Relaxed point defects in AgPaO3 (R-3c)

Each is one defect in a periodic cell, named by the atoms that it adds and removes. Nearby atoms may have rearranged, and its site needn't be the most stable one. Unless it was free, the lattice is the bulk crystal's, which may come from another functional.

One O vacancy (Ag12O35Pa12), relaxed in r2SCAN:
59
Lattice="5.822 -6.7226 -5.0487 -5.822 -6.7226 -5.0487 8.733 21.8486 5.0487" pbc="T T T"
O 0.539 -11.654 -8.956
Pa -0.036 -10.065 -7.578
Pa 2.894 -5.034 -7.591
Ag -2.943 -8.418 -6.38
O 4.661 -1.408 -6.388
Ag 2.897 -8.352 -6.333
O 1.728 -6.363 -6.322
O -1.184 -5.37 -6.279
O 4.627 -5.394 -6.33
O 2.283 -3.34 -6.347
Pa 2.872 -1.66 -5.067
Pa -0.01 -6.725 -5.05
Pa 5.808 -6.717 -5.05
Pa 5.836 3.503 -4.943
Ag 5.694 0.144 -4.285
O 6.968 2.025 -3.855
Ag 2.898 -5.037 -3.797
O -1.821 -3.093 -3.752
O 4.012 -3.01 -3.797
O 1.09 -2.02 -3.83
O 6.924 -1.96 -3.771
O -2.343 -0.018 -3.784
Ag -0.021 0.016 -3.781
O 1.186 1.987 -3.801
Ag 8.819 4.995 -3.791
Ag 2.998 5.085 -3.786
O 6.993 8.1 -3.772
O 3.458 -0.082 -3.676
O 4.123 3.086 -3.712
O 6.528 5.1 -3.713
Pa -0.031 -3.363 -2.533
Pa 2.903 1.671 -2.502
Pa 5.846 6.76 -2.473
O 1.714 0.323 -1.26
O 2.297 3.367 -1.269
Ag 2.833 8.387 -1.26
O 5.144 8.404 -1.264
Ag 9.577 8.408 -1.272
O 1.668 10.39 -1.275
O 7.589 10.357 -1.334
O 4.64 11.421 -1.271
Ag -0.009 3.32 -1.216
Ag 5.786 3.37 -1.209
O 4.636 5.383 -1.242
O 1.663 6.392 -1.226
O 7.591 6.481 -1.212
O 10.482 11.498 -1.193
O 8.103 13.43 -1.226
Pa 5.863 10.045 -0.054
Pa 2.883 5.008 0.031
O 6.533 11.706 1.189
O 4.122 13.716 1.201
O 9.942 13.797 1.249
O 4.119 9.728 1.256
O 6.982 14.778 1.329
O 9.307 16.801 1.268
Ag 5.672 16.634 1.784
Pa 5.85 13.304 2.418
O 8.118 20.163 3.786
